Relaxed point defects in SnHg4Se6 (C222)

Each is one defect in a periodic cell, named by the atoms that it adds and removes. Nearby atoms may have rearranged, and its site needn't be the most stable one. Unless it was free, the lattice is the bulk crystal's, which may come from another functional.

Hg in place of one Se atom (Hg21Se29Sn5, charge +2), loosely relaxed in r2SCAN+rVV10:
55
Lattice="3.0249 -8.6883 6.0687 -3.0249 -8.6883 -6.0687 12.0996 0 -6.0687" pbc="T T T"
Hg 8.917 -11.569 -9.155
Hg 8.774 -5.498 -8.67
Se 7.413 -7.49 -7.755
Se 4.6 -9.884 -7.708
Se 10.611 -10.042 -7.604
Se 10.713 -4.25 -7.57
Sn 2.988 -8.678 -6.156
Hg 9.063 -14.641 -6.06
Hg 6.035 -11.468 -6.106
Sn 9.017 -8.641 -6.119
Hg 5.945 -5.845 -6.101
Hg 9.084 -2.704 -6.087
Hg 12.102 -5.924 -5.987
Sn -2.786 -8.654 -5.774
Se 4.483 -12.992 -4.569
Se 1.445 -10.071 -4.612
Se 7.572 -4.352 -4.623
Se 10.542 -12.974 -4.549
Se 7.418 -9.823 -4.525
Se 4.585 -7.52 -4.542
Se 10.616 -7.506 -4.497
Se 7.675 -16.211 -4.428
Se 10.486 -1.174 -4.43
Hg -0.796 -8.559 -3.812
Hg 6.041 -14.584 -3.158
Hg 9.042 -11.317 -3.051
Hg 3.069 -5.946 -3.069
Hg 6.063 -2.775 -3.134
Hg 8.997 -5.939 -3.046
Hg 3.063 -11.49 -2.898
Se 4.368 -16.176 -1.665
Se 1.326 -7.438 -1.706
Se 7.515 -12.973 -1.601
Se 4.619 -9.81 -1.643
Se 10.707 -9.807 -1.625
Se 7.449 -7.534 -1.605
Se 4.598 -4.393 -1.598
Se 1.607 -1.134 -1.568
Se 1.509 -13.094 -1.5
Se 10.548 -4.433 -1.494
Se 13.725 -7.533 -1.345
Hg 3.578 -14.205 -0.228
Hg 2.886 -2.98 -0.211
Sn 2.965 -8.648 -0.099
Hg 6.126 -11.372 -0.015
Sn 9.097 -8.653 -0.007
Hg 6.063 -5.933 0.005
Hg 0.208 -11.556 0.166
Se 4.574 -7.53 1.534
Se 7.487 -9.803 1.612
Se 1.329 -9.676 1.593
Se 1.538 -4.383 1.581
Se 4.592 -12.839 1.651
Hg 2.929 -11.201 3.008
Hg 2.998 -6.042 3.053

Hg in place of one Se atom (Hg21Se29Sn5, charge -2), relaxed in r2SCAN+rVV10:
55
Lattice="3.0249 -8.6883 6.0687 -3.0249 -8.6883 -6.0687 12.0996 0 -6.0687" pbc="T T T"
Se 7.655 -9.589 -10.629
Hg 8.919 -11.412 -9.276
Hg 9.023 -5.962 -8.987
Se 10.619 -10.067 -7.564
Se 4.647 -9.835 -7.631
Se 7.419 -7.564 -7.571
Se 10.5 -4.21 -7.546
Hg 9.155 -14.701 -6.24
Hg 6.06 -11.477 -6.073
Hg 12.013 -5.811 -6.085
Sn 9.083 -8.709 -6.006
Sn 3.025 -8.633 -6.047
Hg 6.041 -5.879 -5.99
Hg 9.172 -2.513 -5.932
Se 7.657 -16.185 -4.559
Se 10.67 -13.161 -4.615
Se 7.604 -4.255 -4.578
Se 4.532 -13.016 -4.549
Se 1.379 -9.84 -4.462
Se 10.703 -7.484 -4.455
Se 7.531 -9.952 -4.416
Se 4.636 -7.516 -4.388
Hg -0.915 -7.687 -3.209
Hg 3.033 -5.731 -3.184
Hg 6.06 -14.64 -3.054
Hg 6.082 -2.68 -3.051
Hg 9.164 -11.6 -3.045
Hg 2.961 -11.476 -3
Hg 9.052 -5.879 -3.046
Se 13.419 -7.58 -1.879
Se 1.616 -1.17 -1.798
Se 7.429 -7.492 -1.659
Se 4.482 -16.146 -1.559
Se 4.602 -9.898 -1.6
Se 10.645 -9.882 -1.623
Se 4.542 -4.272 -1.559
Se 10.616 -4.32 -1.554
Se 1.632 -13.225 -1.54
Se 7.559 -13.05 -1.517
Se 1.537 -7.352 -1.525
Sn 0.227 -16.938 -0.17
Sn 9.039 -8.676 -0.052
Hg 2.96 -2.638 -0.117
Hg 0.224 -11.614 -0.04
Sn 3.06 -8.696 0.034
Hg 6.043 -5.859 -0.047
Hg 5.983 -11.529 0.073
Hg 2.58 -15.186 0.282
Se 4.351 -13.2 1.324
Se 1.514 -4.248 1.447
Se 1.444 -9.921 1.583
Se 7.459 -9.841 1.568
Se 4.63 -7.431 1.587
Hg 3.119 -11.569 3.019
Hg 2.92 -5.847 3.007

Hg in place of one Se atom (Hg21Se29Sn5, charge +1, atomic moments summing to 0.7 μB), relaxed in r2SCAN+rVV10:
55
Lattice="3.0249 -8.6883 6.0687 -3.0249 -8.6883 -6.0687 12.0996 0 -6.0687" pbc="T T T"
Sn 9.157 -8.566 -11.931
Hg 9.017 -11.498 -9.139
Hg 8.901 -5.615 -8.775
Se 4.604 -9.894 -7.679
Se 10.682 -9.893 -7.735
Se 7.462 -7.519 -7.745
Se 10.724 -4.282 -7.554
Hg 9.038 -14.667 -6.103
Hg 6.034 -11.512 -6.095
Sn 3.004 -8.729 -6.079
Sn 9.085 -8.69 -6.128
Hg 5.997 -5.902 -6.106
Hg 9.104 -2.747 -6.066
Se 10.6 -13.06 -4.6
Se 7.564 -4.369 -4.601
Se 4.485 -13.01 -4.533
Se 1.37 -9.929 -4.504
Se 7.488 -9.883 -4.538
Se 4.616 -7.522 -4.503
Se 10.646 -7.521 -4.484
Se 7.643 -16.218 -4.443
Se 1.563 -4.153 -4.399
Se 10.455 -1.197 -4.415
Hg -0.814 -7.584 -3.963
Hg 6.012 -14.622 -3.092
Hg 9.088 -11.443 -3.079
Hg 3.077 -5.915 -3.057
Hg 6.054 -2.798 -3.091
Hg 2.929 -11.507 -2.951
Hg 9.021 -5.951 -3.045
Se 4.59 -9.888 -1.658
Se 1.375 -7.455 -1.68
Se 4.391 -16.211 -1.591
Se 7.536 -13.023 -1.581
Se 10.688 -9.879 -1.62
Se 7.453 -7.556 -1.615
Se 1.493 -13.167 -1.469
Se 13.53 -7.602 -1.531
Se 4.586 -4.375 -1.533
Se 10.573 -4.397 -1.535
Se 1.592 -1.105 -1.543
Hg 3.435 -14.346 -0.052
Sn 3.002 -8.675 -0.075
Hg 2.97 -2.842 -0.118
Hg 0.07 -11.481 -0.011
Hg 6.088 -11.418 -0.036
Sn 9.084 -8.702 -0.011
Hg 6.086 -5.951 0.015
Hg 0.064 -5.942 0.098
Se 7.478 -9.851 1.607
Se 1.334 -9.757 1.553
Se 4.602 -7.546 1.563
Se 1.569 -4.359 1.566
Hg 2.928 -11.188 3.066
Hg 2.968 -6.064 3.055

Hg in place of one Se atom (Hg21Se29Sn5, charge -1, atomic moments summing to 0.7 μB), relaxed in r2SCAN+rVV10:
55
Lattice="3.0249 -8.6883 6.0687 -3.0249 -8.6883 -6.0687 12.0996 0 -6.0687" pbc="T T T"
Se 7.687 -9.536 -10.648
Hg 8.899 -11.37 -9.248
Hg 9.021 -5.813 -8.806
Se 7.61 -12.995 -7.606
Se 10.619 -10.035 -7.558
Se 4.625 -9.843 -7.634
Se 7.439 -7.551 -7.599
Se 10.601 -4.168 -7.49
Hg 9.146 -14.734 -6.204
Hg 6.057 -11.468 -6.072
Sn 9.077 -8.709 -6.002
Sn 3.016 -8.649 -6.035
Hg 6.03 -5.887 -5.99
Hg 12.064 -5.841 -6.021
Hg 9.176 -2.48 -5.929
Se 10.705 -13.196 -4.615
Se 4.529 -13.019 -4.555
Se 7.63 -4.256 -4.596
Se 7.601 -16.183 -4.546
Se 1.383 -9.863 -4.458
Se 7.526 -9.953 -4.41
Se 4.638 -7.517 -4.398
Se 10.682 -7.479 -4.443
Hg -0.905 -7.612 -3.203
Hg 3.021 -5.734 -3.182
Hg 9.179 -11.626 -3.094
Hg 6.085 -2.711 -3.076
Hg 6.001 -14.652 -3.019
Hg 3.001 -11.465 -2.997
Hg 9.059 -5.853 -3.014
Se 13.408 -7.574 -1.884
Se 1.638 -1.217 -1.863
Se 7.426 -7.475 -1.66
Se 1.603 -13.191 -1.552
Se 4.629 -9.902 -1.582
Se 10.634 -9.898 -1.631
Se 4.54 -4.278 -1.574
Se 4.43 -16.173 -1.527
Se 7.574 -13.071 -1.543
Se 1.558 -7.357 -1.505
Sn 0.236 -17.017 -0.273
Sn 9.017 -8.694 -0.066
Hg 2.958 -2.646 -0.131
Hg 0.22 -11.589 -0.025
Sn 3.088 -8.689 0.045
Hg 6.022 -5.865 -0.041
Hg 6.012 -11.566 0.062
Hg 2.443 -15.19 0.223
Se 4.351 -13.275 1.258
Se 1.505 -4.202 1.473
Se 1.462 -9.918 1.588
Se 7.441 -9.867 1.569
Se 4.641 -7.424 1.619
Hg 3.152 -11.62 2.909
Hg 2.902 -5.832 2.99

Hg in place of one Sn atom (Hg21Se30Sn4, charge -2), relaxed in r2SCAN+rVV10:
55
Lattice="3.0249 -8.6883 6.0687 -3.0249 -8.6883 -6.0687 12.0996 0 -6.0687" pbc="T T T"
Hg 8.953 -11.387 -9.239
Hg 9.195 -5.989 -9.208
Se 4.623 -9.862 -7.686
Se 10.649 -9.939 -7.656
Se 7.502 -7.454 -7.663
Se 7.597 -13.036 -7.586
Se 10.559 -4.296 -7.603
Hg 9.205 -14.672 -6.167
Hg 6.064 -11.482 -6.115
Sn 3.011 -8.7 -6.082
Sn 9.091 -8.68 -6.086
Hg 6.047 -5.904 -6.06
Hg 9.222 -2.717 -5.941
Se 7.648 -16.15 -4.494
Se 10.581 -13.072 -4.525
Se 4.548 -13.014 -4.541
Se 1.426 -9.925 -4.516
Se 7.481 -9.872 -4.49
Se 4.614 -7.517 -4.477
Se 10.689 -7.495 -4.482
Se 7.57 -4.355 -4.549
Se -1.281 -7.576 -4.335
Se 10.364 -1.073 -4.334
Hg 6.047 -14.623 -3.031
Hg 3.007 -11.441 -3.026
Hg 9.089 -11.442 -3.048
Hg 3.006 -5.918 -3.048
Hg 9.099 -5.914 -3.012
Hg 6.045 -2.797 -3.033
Se 13.384 -7.576 -1.754
Se 1.757 -1.089 -1.768
Se 4.445 -16.154 -1.578
Se 4.621 -9.873 -1.586
Se 10.677 -9.92 -1.565
Se 1.403 -7.497 -1.592
Se 7.483 -7.513 -1.595
Se 1.53 -13.075 -1.545
Se 7.56 -13.018 -1.532
Se 4.532 -4.359 -1.519
Hg 2.858 -2.719 -0.124
Hg -0.002 -11.526 -0.007
Hg 6.047 -11.477 0.037
Sn 3.008 -8.681 0.007
Sn 9.092 -8.698 0.003
Hg 6.057 -5.899 0
Hg 0.001 -5.826 0.004
Hg 2.924 -14.652 0.113
Se 4.522 -13.028 1.519
Se 1.538 -4.295 1.539
Se 1.45 -9.939 1.578
Se 7.483 -9.858 1.611
Se 4.595 -7.457 1.585
Hg 2.919 -5.983 3.139
Hg 3.125 -11.39 3.168
Hg 3.037 -8.686 6.051

Hg in place of one Sn atom (Hg21Se30Sn4, charge -1, atomic moments summing to 0.7 μB), relaxed in r2SCAN+rVV10:
55
Lattice="3.0249 -8.6883 6.0687 -3.0249 -8.6883 -6.0687 12.0996 0 -6.0687" pbc="T T T"
Hg 8.967 -11.404 -9.18
Hg 9.175 -5.953 -9.144
Se 4.626 -9.857 -7.689
Se 10.66 -9.919 -7.671
Se 7.509 -7.468 -7.655
Se 7.591 -13.051 -7.58
Se 10.575 -4.278 -7.591
Hg 9.204 -14.68 -6.166
Hg 6.063 -11.46 -6.112
Sn 3.016 -8.697 -6.073
Sn 9.104 -8.685 -6.069
Hg 6.047 -5.912 -6.056
Hg -2.998 -8.686 -6.024
Hg 9.191 -2.694 -5.96
Se 4.55 -13.015 -4.556
Se 7.571 -4.351 -4.553
Se 7.659 -16.159 -4.487
Se 10.594 -13.076 -4.547
Se 1.414 -9.914 -4.507
Se 7.486 -9.873 -4.478
Se 4.625 -7.522 -4.464
Se 10.705 -7.498 -4.461
Se -1.288 -7.532 -4.323
Se 10.367 -1.097 -4.321
Hg 9.093 -11.465 -3.054
Hg 6.055 -14.607 -3.034
Hg 3.01 -11.456 -3.024
Hg 3.004 -5.919 -3.048
Hg 9.084 -5.919 -3.024
Hg 6.051 -2.791 -3.038
Se 13.423 -7.601 -1.724
Se 1.714 -1.082 -1.746
Se 4.46 -16.162 -1.594
Se 1.511 -13.09 -1.568
Se 4.621 -9.871 -1.603
Se 10.661 -9.914 -1.57
Se 1.4 -7.506 -1.606
Se 7.476 -7.515 -1.597
Se 7.566 -13.022 -1.527
Se 4.526 -4.348 -1.528
Hg 2.889 -2.711 -0.124
Hg 0.013 -11.52 -0.023
Hg 6.046 -11.463 0.028
Sn 3.007 -8.686 -0.002
Sn 9.08 -8.695 0.014
Hg -0.001 -5.854 -0.009
Hg 6.054 -5.902 -0.004
Hg 2.932 -14.665 0.07
Se 4.526 -13.041 1.496
Se 1.512 -4.281 1.518
Se 1.444 -9.939 1.576
Se 7.468 -9.856 1.624
Se 4.586 -7.452 1.582
Hg 3.14 -11.405 3.125
Hg 2.884 -5.974 3.094

Sn in place of one Se atom (Hg20Se29Sn6, charge -2), relaxed in r2SCAN+rVV10:
55
Lattice="3.0249 -8.6883 6.0687 -3.0249 -8.6883 -6.0687 12.0996 0 -6.0687" pbc="T T T"
Hg 9.25 -6.25 -9.492
Hg 8.889 -11.433 -9.253
Se 4.723 -9.853 -7.74
Se 10.405 -4.321 -7.693
Se 7.422 -7.443 -7.602
Se 10.515 -10.037 -7.528
Sn 3.091 -8.656 -6.17
Hg 9.223 -14.58 -6.146
Hg 6.069 -11.469 -6.103
Hg 11.928 -5.739 -6.109
Hg 9.192 -2.684 -6.061
Sn 8.97 -8.65 -6.028
Hg 6.055 -5.859 -6.018
Sn -2.75 -8.512 -5.907
Se 4.598 -13.062 -4.568
Se 1.577 -10.035 -4.632
Se 7.564 -4.256 -4.552
Se 7.703 -16.145 -4.542
Se 10.595 -13.054 -4.471
Se 4.597 -7.497 -4.452
Se 10.649 -7.469 -4.491
Se 10.446 -1.053 -4.48
Se 7.414 -9.878 -4.418
Sn -0.807 -8.065 -3.805
Hg 2.956 -5.792 -3.233
Hg 9.024 -5.894 -3.059
Hg 6.125 -14.641 -3.01
Hg 3.124 -11.501 -2.995
Hg 9.068 -11.45 -3.024
Hg 6.044 -2.7 -3.011
Se 1.602 -1.173 -1.73
Se 4.5 -16.135 -1.606
Se 1.555 -13.057 -1.562
Se 4.614 -9.812 -1.596
Se 10.66 -9.844 -1.615
Se 13.605 -7.593 -1.569
Se 7.449 -7.486 -1.61
Se 1.419 -7.358 -1.586
Se 4.524 -4.355 -1.596
Se 7.543 -12.982 -1.491
Se 10.602 -4.376 -1.541
Hg 2.902 -2.786 -0.154
Hg 0.064 -11.58 0.044
Sn 2.98 -8.652 -0.012
Sn 9.092 -8.642 -0.021
Hg 6.031 -5.865 -0.012
Hg 6.032 -11.409 0.082
Hg 2.594 -14.898 0.208
Se 4.411 -13.01 1.363
Se 1.485 -4.314 1.513
Se 1.417 -9.871 1.579
Se 7.489 -9.782 1.603
Se 4.585 -7.442 1.573
Hg 3.036 -11.518 3.093
Hg 2.949 -5.915 3.085

Sn in place of one Se atom (Hg20Se29Sn6, charge -1, atomic moments summing to 0.6 μB), relaxed in r2SCAN+rVV10:
55
Lattice="3.0249 -8.6883 6.0687 -3.0249 -8.6883 -6.0687 12.0996 0 -6.0687" pbc="T T T"
Hg 9.465 -6.105 -9.603
Hg 8.824 -11.49 -9.264
Se 7.618 -7.344 -7.767
Se 4.674 -9.819 -7.746
Se 10.475 -4.293 -7.707
Se 10.543 -10.084 -7.583
Hg 6.078 -5.887 -6.166
Hg 9.187 -14.6 -6.098
Hg 6.037 -11.459 -6.132
Sn 3.056 -8.652 -6.147
Sn 9.026 -8.62 -6.102
Hg 11.94 -5.738 -6.094
Hg 9.13 -2.712 -6.092
Sn -2.806 -8.524 -5.797
Se 4.553 -13.034 -4.578
Se 1.586 -10.107 -4.613
Se 7.557 -4.318 -4.593
Se 7.631 -16.13 -4.492
Se 10.587 -13.043 -4.476
Se 7.443 -9.841 -4.516
Se 4.653 -7.49 -4.516
Se 10.679 -7.487 -4.507
Se 10.37 -1.1 -4.458
Sn -0.624 -8.268 -3.694
Hg 3.041 -5.794 -3.273
Hg 9.026 -5.929 -3.072
Hg 6.07 -2.724 -3.081
Hg 5.977 -14.661 -3.004
Hg 9.039 -11.416 -3.044
Hg 3.128 -11.567 -2.875
Se 1.609 -1.083 -1.657
Se 1.502 -13.132 -1.55
Se 7.52 -12.995 -1.553
Se 4.628 -9.818 -1.613
Se 10.634 -9.833 -1.614
Se 7.433 -7.5 -1.618
Se 1.449 -7.334 -1.612
Se 4.549 -4.345 -1.606
Se 13.571 -7.625 -1.508
Se 10.572 -4.406 -1.524
Se 4.381 -16.042 -1.424
Hg 2.881 -2.82 -0.211
Hg 6.074 -11.426 0.049
Sn 2.991 -8.664 -0.028
Sn 9.061 -8.643 -0.005
Hg 6.023 -5.883 -0.015
Hg 0.103 -11.6 0.072
Hg 2.549 -14.74 0.429
Se 4.449 -12.944 1.441
Se 1.492 -4.308 1.515
Se 1.406 -9.848 1.572
Se 7.461 -9.78 1.631
Se 4.566 -7.446 1.572
Hg 3.066 -11.394 3.124
Hg 2.864 -5.986 3.073

Sn in place of one Hg atom (Hg19Se30Sn6, charge +2), loosely relaxed in r2SCAN+rVV10:
55
Lattice="3.0249 -8.6883 6.0687 -3.0249 -8.6883 -6.0687 12.0996 0 -6.0687" pbc="T T T"
Hg 9.07 -11.479 -9.109
Sn 9.076 -5.83 -9.111
Se 10.723 -9.93 -7.695
Se 4.651 -9.844 -7.676
Se 7.556 -7.361 -7.7
Se 7.585 -13.034 -7.562
Se 10.578 -4.379 -7.647
Hg 8.995 -14.684 -6.072
Hg 5.986 -11.5 -6.079
Sn 3.022 -8.695 -6.077
Sn 9.16 -8.716 -6.102
Hg 8.944 -2.778 -6.055
Hg 5.911 -5.758 -6.002
Se 7.495 -9.859 -4.562
Se 10.599 -13.056 -4.493
Se 4.494 -13.019 -4.53
Se 1.393 -9.838 -4.472
Se 4.672 -7.535 -4.496
Se 10.697 -7.517 -4.468
Se 7.6 -4.394 -4.502
Se 1.581 -4.349 -4.469
Se 10.461 -1.233 -4.458
Se 7.644 -16.236 -4.426
Se -1.503 -7.359 -4.446
Hg 5.96 -14.673 -3.093
Hg 6.081 -2.743 -3.056
Hg 2.979 -11.423 -3.02
Hg 8.989 -11.358 -2.952
Hg 3.114 -5.994 -2.977
Hg 9.118 -5.976 -2.957
Se 4.394 -16.222 -1.589
Se 1.484 -13.087 -1.575
Se 7.496 -13.04 -1.599
Se 4.627 -9.886 -1.61
Se 10.697 -9.843 -1.628
Se 1.425 -7.553 -1.648
Se 7.457 -7.537 -1.61
Se 13.494 -7.509 -1.605
Se 4.585 -4.342 -1.543
Se 1.583 -1.17 -1.52
Hg 3.177 -14.445 -0.068
Hg 0.135 -11.476 -0.023
Hg 6.048 -11.461 0.001
Sn 3.035 -8.698 -0.012
Sn 9.065 -8.692 0.002
Sn 15.043 -8.706 0.016
Hg 0.089 -6.01 0.017
Hg 6.054 -5.93 0.006
Hg 3.092 -2.814 -0.002
Se 1.495 -4.34 1.483
Se 7.476 -9.882 1.603
Se 1.403 -9.845 1.618
Se 4.634 -7.535 1.603
Hg 3.093 -11.367 2.956
Hg 2.977 -5.973 2.954
